Relaxed structures from a DFT study of the asymmetric 38.8° grain boundary (-8 -11 10)/(16 -5 -2) (Σ95) in L12 Al3Sc

They can include metastable forms and reference structures, such as a clean host or a free molecule. Learned potentials proposed many of the starting structures, and made any amorphous part.

A form of the boundary (405 Al and 135 Sc atoms), relaxed in r2SCAN:
540
Lattice="15.2907 0 0.0009 -3.2766 18.4383 -0.0083 -4.215 6.5882 33.6178" pbc="T T T"
Al 0 0 0
Sc 7.645 0 0
Al 2.719 0.935 0.15
Al 10.382 0.94 0.084
Sc 13.115 1.874 0.201
Al 5.459 1.874 0.265
Al 0.542 2.81 0.354
Al 8.191 2.812 0.351
Al 10.93 3.749 0.446
Sc 3.268 3.749 0.478
Al 6.006 4.677 0.606
Al 13.657 4.686 0.571
Al 1.084 5.626 0.713
Sc 8.738 5.621 0.684
Al 3.811 6.569 0.849
Al 11.471 6.558 0.813
Sc -1.094 7.506 0.952
Al 6.552 7.498 0.956
Al 1.636 8.448 1.097
Al 9.284 8.434 1.067
Sc 4.368 9.387 1.211
Al 12.015 9.383 1.202
Al 7.101 10.313 1.324
Al -0.549 10.329 1.35
Sc 9.834 11.249 1.444
Al 2.181 11.267 1.484
Al 4.91 12.198 1.592
Al 12.558 12.203 1.604
Sc -0.006 13.143 1.733
Al 7.652 13.123 1.68
Al 10.392 14.068 1.835
Al 2.726 14.072 1.853
Sc 5.46 15.013 1.927
Al -2.183 15.014 2.003
Al 8.207 15.948 2.032
Al 0.529 15.945 2.118
Al 3.268 16.889 2.21
Sc 10.932 16.89 2.201
Al 5.995 17.827 2.273
Al -1.643 17.821 2.362
Al 8.755 18.772 2.388
Sc 1.092 18.752 2.468
Al 7.096 1.267 2.559
Al 14.752 1.262 2.561
Sc 9.834 2.19 2.638
Al 2.18 2.188 2.685
Al 12.566 3.138 2.744
Al 4.924 3.126 2.787
Sc -0.007 4.073 2.899
Al 7.643 4.069 2.892
Al 2.724 5.007 3.007
Al 10.376 5.01 2.968
Sc 5.451 5.948 3.137
Al 13.112 5.954 3.113
Al 8.185 6.878 3.226
Al 0.543 6.895 3.252
Al 3.281 7.848 3.394
Sc 10.93 7.827 3.355
Al -1.634 8.77 3.501
Al 5.999 8.756 3.503
Al 8.746 9.687 3.607
Sc 1.085 9.717 3.66
Al 3.817 10.646 3.772
Al 11.461 10.646 3.764
Al -1.09 11.603 3.917
Sc 6.558 11.551 3.862
Al 1.622 12.528 4.048
Al 9.3 12.501 4.008
Al 4.379 13.464 4.147
Sc 12.003 13.458 4.191
Al 7.135 14.358 4.159
Al -0.574 14.414 4.344
Sc 2.186 15.314 4.397
Al 9.839 15.318 4.359
Al 4.886 16.289 4.476
Sc 7.633 17.233 4.486
Al -2.758 16.261 4.658
Al -0.037 17.174 4.683
Al 2.767 18.145 4.809
Al 10.389 18.185 4.763
Al 11.517 1.606 4.925
Sc -2.171 19.082 4.925
Al 5.436 19.087 4.865
Al 3.857 1.533 5.004
Al 14.173 2.518 5.132
Al 9.297 3.431 5.149
Sc 6.547 2.541 5.159
Al 1.614 3.454 5.182
Al 4.379 4.392 5.294
Sc 12.001 4.428 5.262
Al 7.055 5.339 5.428
Al -0.567 5.324 5.452
Sc 2.176 6.271 5.523
Al 9.829 6.286 5.462
Al 4.912 7.211 5.686
Al 12.568 7.214 5.681
Sc 7.65 8.109 5.775
Al 0.015 8.156 5.825
Al 10.391 9.07 5.932
Al 2.733 9.116 5.977
Sc -2.167 10.003 6.03
Al 5.444 9.987 6.071
Al 8.274 10.901 6.125
Al 0.55 10.978 6.228
Sc 3.253 11.931 6.336
Al 10.939 11.885 6.359
Al 6.025 12.776 6.361
Al -1.704 12.855 6.541
Al 6.489 15.544 6.479
Sc 8.739 13.753 6.589
Al 1.072 13.826 6.654
Al 9.261 16.624 6.682
Al 3.821 14.701 6.817
Al 1.636 16.665 6.85
Al 11.409 14.695 6.936
Al 7.08 18.712 6.989
Sc -1.134 15.648 7.116
Al -3.363 17.459 7.199
Sc 4.506 17.464 7.258
Al -0.369 18.439 7.279
Al 8.217 1.909 7.4
Al 0.463 2.035 7.429
Sc 3.285 2.826 7.365
Al 10.995 2.906 7.453
Sc 8.78 4.758 7.546
Sc 9.829 19.372 7.508
Al 13.622 3.807 7.681
Al 1.053 4.752 7.707
Al 3.791 5.613 7.707
Al 11.435 5.739 7.821
Al 2.274 19.352 7.849
Al 6.088 3.772 7.997
Sc -1.072 6.629 7.995
Al 1.7 7.53 8.025
Al 6.643 6.577 8.1
Al 9.332 7.488 8.107
Al 12.025 8.467 8.241
Sc 4.364 8.408 8.311
Al 7.073 9.341 8.365
Al -0.444 9.407 8.426
Sc 9.852 10.29 8.548
Al 7.565 11.863 8.533
Al -2.602 11.056 8.575
Al 4.966 11.274 8.584
Al 7.291 16.73 8.632
Al 2.181 10.406 8.711
Sc -0.049 12.227 8.738
Sc 6.09 14.088 8.828
Al 2.545 13.378 9.05
Al 2.543 16.207 9.192
Sc 10.069 16.197 9.233
Al 9.278 13.452 9.55
Al 9.419 3.019 9.561
Al 1.674 3.075 9.618
Sc -2.122 18.678 9.565
Al 5.651 18.805 9.665
Al 12.105 2.542 10.032
Al 12.794 5.174 9.956
Al 4.926 5.577 9.99
Al -2.535 15.899 9.978
Al 5.024 16.165 10.142
Sc 4.464 2.63 10.205
Al 0.57 7.73 10.333
Sc -3.168 13.142 10.276
Al 0.646 18.213 10.345
Al 8.144 7.966 10.402
Al 0.109 5.04 10.523
Al 8.392 18.334 10.482
Sc 7.682 5.056 10.571
Al 4.494 12.902 10.689
Sc 0.194 15.342 10.69
Sc 10.983 7.36 10.796
Al 3.911 10.128 10.801
Al -0.526 2.231 10.892
Al 11.51 10.274 10.852
Al 7.761 15.429 10.93
Al 7.176 2.245 11.014
Al 3.256 7.429 10.998
Al 7.177 12.614 11.215
Al 11.054 17.844 11.326
Sc -0.983 9.881 11.43
Al -0.574 12.706 11.437
Sc 3.328 17.917 11.361
Al 10.471 4.576 11.465
Al 2.794 4.679 11.484
Al 6.597 9.828 11.537
Al 2.858 15.022 11.688
Al 10.507 15.008 11.726
Al -1.566 6.967 11.881
Al 6.063 7.075 11.928
Al -0.986 20.155 11.858
Sc 2.172 12.19 11.999
Al 9.861 12.188 11.97
Sc 6.666 20.218 11.953
Al -1.498 17.389 12.131
Al 6.124 17.463 12.242
Al 5.554 4.186 12.346
Al 9.346 9.448 12.315
Sc 13.184 4.13 12.422
Al 1.713 9.384 12.396
Al -2.086 14.652 12.535
Sc 5.564 14.641 12.611
Al 8.844 6.595 12.728
Al 1.704 19.805 12.686
Al 9.386 19.791 12.716
Sc 1.154 6.589 12.856
Al -2.686 11.801 12.885
Al 4.967 11.759 13.011
Al 1.164 16.984 12.999
Al 0.633 3.756 13.145
Sc 8.864 16.989 13.066
Al 8.268 3.778 13.166
Al 12.093 8.95 13.171
Sc 4.426 8.96 13.343
Al 0.643 14.216 13.386
Al 8.285 14.177 13.427
Sc -3.184 19.389 13.529
Al 3.903 6.167 13.644
Al 11.534 6.181 13.593
Al 4.442 19.403 13.559
Al 0.066 11.36 13.752
Sc 7.725 11.38 13.79
Al -3.708 16.578 13.89
Al 3.889 16.587 13.905
Sc 3.356 3.343 14.023
Al 10.994 3.355 14.042
Al -0.493 8.577 14.084
Al 7.177 8.571 14.108
Al 3.343 13.765 14.259
Sc 11.005 13.768 14.261
Al -0.46 18.953 14.381
Al 7.205 18.96 14.434
Al -1.018 5.75 14.488
Sc 6.645 5.753 14.493
Al 10.451 10.95 14.577
Al 2.783 10.955 14.609
Sc -1.004 16.158 14.768
Al 6.651 16.166 14.78
Al 6.087 2.931 14.877
Al -4.823 21.347 14.902
Al 2.246 8.148 14.978
Sc 9.906 8.144 14.954
Al -1.56 13.351 15.099
Al 6.093 13.351 15.128
Sc 2.259 18.552 15.235
Al 9.364 5.335 15.329
Al 9.93 18.54 15.259
Al 1.715 5.319 15.361
Sc -2.13 10.534 15.432
Al 5.544 10.524 15.486
Al 1.721 15.746 15.585
Al 9.384 15.735 15.621
Al -2.11 20.945 15.719
Sc 5.544 20.953 15.723
Al -2.664 7.726 15.794
Al 4.996 7.708 15.839
Sc 1.162 12.932 15.961
Al 8.829 12.928 15.969
Al -2.644 18.125 16.097
Al 4.998 18.135 16.095
Al 4.447 4.905 16.2
Sc 12.085 4.919 16.174
Al 0.604 10.115 16.302
Al 8.271 10.109 16.308
Al -3.188 15.314 16.472
Sc 4.451 15.32 16.46
Al 0.628 20.526 16.573
Al 8.278 20.527 16.578
Sc 0.061 7.306 16.651
Al 7.721 7.306 16.669
Al -3.745 12.506 16.81
Al 3.901 12.506 16.81
Al -0.477 4.485 17.043
Al 7.173 4.486 17.047
Al 0.08 17.706 16.952
Sc 7.74 17.706 16.97
Al 10.989 9.697 17.149
Sc 3.35 9.691 17.16
Al -0.47 14.903 17.313
Al 7.197 14.896 17.319
Sc -4.284 20.093 17.447
Al 3.354 20.107 17.421
Al 2.803 6.876 17.526
Al 10.446 6.886 17.524
Al -1.028 12.084 17.652
Sc 6.639 12.08 17.66
Al 2.805 17.304 17.782
Al 10.465 17.285 17.827
Sc 2.257 4.059 17.898
Al 9.911 4.067 17.902
Al -1.583 9.276 18
Al 6.08 9.266 18.036
Al 2.257 14.488 18.135
Sc 9.931 14.478 18.189
Al -1.563 19.677 18.292
Al 6.086 19.692 18.26
Al -2.129 6.471 18.361
Sc 5.542 6.46 18.386
Al 1.708 11.66 18.493
Al 9.361 11.661 18.522
Al 5.555 16.864 18.643
Sc -2.104 16.868 18.667
Al 1.714 22.081 18.744
Al 9.348 22.103 18.711
Al 1.15 8.846 18.841
Sc 8.805 8.854 18.853
Al -2.65 14.062 19.044
Al 5.018 14.057 19.012
Sc 1.157 19.259 19.128
Al 8.82 19.262 19.132
Al 0.596 6.052 19.187
Al 8.261 6.059 19.24
Sc -3.204 11.244 19.36
Al 4.458 11.247 19.362
Al 0.624 16.44 19.513
Al 8.294 16.435 19.537
Al -3.192 21.656 19.579
Sc 4.445 21.668 19.598
Al 3.913 8.425 19.716
Al 11.51 8.434 19.731
Sc 0.076 13.631 19.831
Al 7.735 13.652 19.869
Al -3.733 18.831 20.028
Al 3.898 18.844 19.977
Al 3.359 5.608 20.062
Sc 10.985 5.622 20.091
Al -0.484 10.835 20.194
Al 7.158 10.796 20.235
Sc 3.375 16.051 20.278
Al -4.292 16.061 20.45
Al -0.467 21.234 20.455
Al 7.168 21.256 20.476
Sc -1.063 8.023 20.555
Al 6.637 8.028 20.621
Al 2.834 13.252 20.61
Al 10.487 13.211 20.736
Sc 6.647 18.423 20.765
Al -1.585 5.221 20.905
Al 6.097 5.206 20.935
Al -1.043 18.417 20.893
Sc 2.237 10.371 21.01
Al 9.887 10.36 21.085
Al 6.088 15.627 21.225
Sc -5.383 20.882 21.199
Al -1.545 15.564 21.306
Al 2.247 20.826 21.275
Al 1.677 7.549 21.379
Al 9.299 7.622 21.49
Sc 5.629 12.822 21.622
Sc 1.135 4.794 21.668
Al -2.06 12.824 21.651
Al 1.738 17.936 21.693
Al 9.367 18.045 21.74
Al 8.787 4.856 21.763
Al -2.706 10.004 21.895
Al 4.943 9.99 21.933
Al 1.204 15.184 22.084
Al 5.007 20.333 22.137
Al 8.375 12.305 22.184
Sc 8.784 15.13 22.191
Al -2.67 20.436 22.156
Sc 4.473 7.095 22.26
Al -3.252 7.168 22.295
Al 0.624 12.398 22.405
Al 4.545 17.583 22.623
Al 0.625 22.766 22.607
Al 0.04 9.583 22.691
Al 8.327 22.781 22.729
Al -3.709 14.738 22.769
Al 3.89 14.884 22.82
Sc -3.182 17.652 22.825
Sc 7.607 9.67 22.931
Al 3.307 12.11 22.932
Sc 0.119 19.956 23.05
Al -0.591 6.678 23.139
Al 7.692 19.972 23.098
Al -0.343 17.045 23.219
Al 7.155 6.799 23.276
Sc 10.969 11.87 23.345
Al 7.231 17.282 23.288
Sc 3.337 22.382 23.416
Al 2.777 8.846 23.479
Al 10.336 9.113 23.643
Al 2.875 19.435 23.631
Al -4.304 22.47 23.589
Al -4.993 19.838 23.665
Al 2.15 6.206 23.956
Al 6.127 21.937 24.003
Sc 9.923 6.334 24.056
Al -1.477 11.559 24.071
Al -1.618 21.993 24.06
Sc -2.268 8.814 24.388
Al 5.258 8.805 24.429
Al 5.256 11.634 24.571
Sc 1.711 10.924 24.793
Sc 7.85 12.784 24.883
Al 5.62 14.605 24.91
Al 0.51 8.282 24.989
Al 2.835 13.737 25.037
Al 10.403 13.956 25.046
Al 0.236 13.149 25.088
Sc -2.051 14.721 25.073
Al 8.245 15.604 25.195
Al 0.728 15.67 25.256
Sc 3.437 16.604 25.31
Al -4.224 16.544 25.38
Al -1.531 17.524 25.514
Al 1.158 18.434 25.521
Al 6.101 17.482 25.596
Sc 8.873 18.382 25.626
Al 1.713 21.239 25.624
Al 5.527 5.66 25.772
Al -3.634 19.272 25.8
Al 4.01 19.399 25.914
Al 6.748 20.26 25.914
Al -5.821 21.204 25.94
Sc -2.028 5.64 26.113
Sc -0.979 20.254 26.074
Al -3.194 22.106 26.168
Al 7.338 22.977 26.192
Al -0.416 23.103 26.22
Al 8.17 6.573 26.342
Sc 4.516 22.185 26.255
Sc 3.295 7.547 26.363
Al 11.164 7.553 26.422
Sc 8.935 9.364 26.505
Al 0.721 6.299 26.632
Al -3.608 10.316 26.685
Al 6.165 8.347 26.771
Al 3.98 10.31 26.804
Al -1.46 8.388 26.939
Al 6.729 11.186 26.967
Sc -0.938 11.259 27.032
Al 1.312 9.468 27.142
Al 9.506 12.156 27.08
Al 1.776 12.236 27.26
Al -3.138 13.127 27.262
Sc 4.548 13.081 27.285
Al 7.251 14.033 27.393
Al -0.473 14.111 27.496
Al 2.357 15.025 27.55
Sc 9.969 15.009 27.591
Al 5.069 15.895 27.644
Al -2.59 15.942 27.689
Sc 0.151 16.903 27.846
Al 7.786 16.856 27.795
Al -4.767 17.798 27.939
Al 2.889 17.801 27.935
Sc 5.625 18.741 28.098
Al -2.028 18.726 28.159
Al 0.746 19.673 28.193
Al 8.368 19.688 28.169
Al 3.422 20.62 28.327
Sc -4.2 20.583 28.359
Al 6.187 21.558 28.439
Al -1.495 21.581 28.472
Al -6.372 22.494 28.489
Sc 1.254 22.47 28.462
Al 3.944 23.479 28.617
Sc 9.972 5.93 28.695
Al -3.716 23.406 28.696
Al 2.365 5.925 28.756
Al 5.034 6.867 28.811
Al -2.588 6.826 28.858
Al 7.838 7.838 28.938
Al 10.559 8.75 28.963
Sc 0.168 7.779 29.135
Al 2.915 8.723 29.145
Sc 5.615 9.698 29.224
Al -2.038 9.694 29.262
Al 8.375 10.598 29.277
Sc -4.202 11.553 29.43
Al 0.666 10.654 29.461
Al 3.422 11.548 29.474
Al -1.499 12.511 29.613
Al 6.179 12.483 29.573
Al 8.891 13.408 29.704
Sc 1.243 13.461 29.758
Al 3.984 14.366 29.849
Al -3.66 14.366 29.857
Al -0.945 15.325 30.014
Sc 6.716 15.295 29.961
Al 9.435 16.241 30.12
Al 1.802 16.255 30.118
Al 4.52 17.164 30.227
Sc -3.129 17.185 30.266
Al -0.384 18.134 30.395
Al 7.259 18.117 30.369
Al -5.311 19.058 30.508
Sc 2.35 19.064 30.484
Al 5.077 20.005 30.614
Al -2.575 20.002 30.652
Al 0.158 20.942 30.729
Sc 7.808 20.939 30.722
Al 2.877 21.886 30.834
Al -4.765 21.873 30.877
Al 5.621 22.824 30.936
Sc -2.033 22.822 30.983
Al -6.951 23.75 31.06
Al 0.705 23.744 31.062
Al -0.954 6.24 31.233
Sc 6.709 6.26 31.153
Al 1.806 7.185 31.348
Al 9.445 7.191 31.259
Sc -3.131 8.122 31.419
Al 4.533 8.122 31.411
Al 7.272 9.066 31.503
Al -0.406 9.063 31.589
Al 9.984 9.997 31.618
Sc 2.341 9.999 31.694
Al -2.591 10.944 31.786
Al 5.075 10.94 31.768
Al 0.149 11.889 31.941
Sc 7.807 11.869 31.888
Al -4.757 12.809 32.017
Al 2.891 12.814 32.029
Al 5.62 13.745 32.137
Sc -2.033 13.763 32.177
Al 0.7 14.699 32.296
Al 8.35 14.683 32.271
Al -4.214 15.629 32.419
Sc 3.433 15.625 32.41
Al 6.165 16.564 32.524
Al -1.483 16.578 32.554
Al 1.25 17.514 32.665
Sc 8.895 17.505 32.669
Al 3.99 18.443 32.772
Al -3.67 18.454 32.808
Sc -0.937 19.39 32.937
Al 6.717 19.386 32.908
Al 1.795 20.335 33.015
Al -5.856 20.325 33.05
Sc 4.533 21.262 33.143
Al -3.129 21.262 33.175
Al -0.39 22.199 33.27
Al 7.259 22.202 33.267
Sc -5.314 23.138 33.42
Al 2.342 23.138 33.356
Al -2.581 24.072 33.536
Al 5.082 24.077 33.471
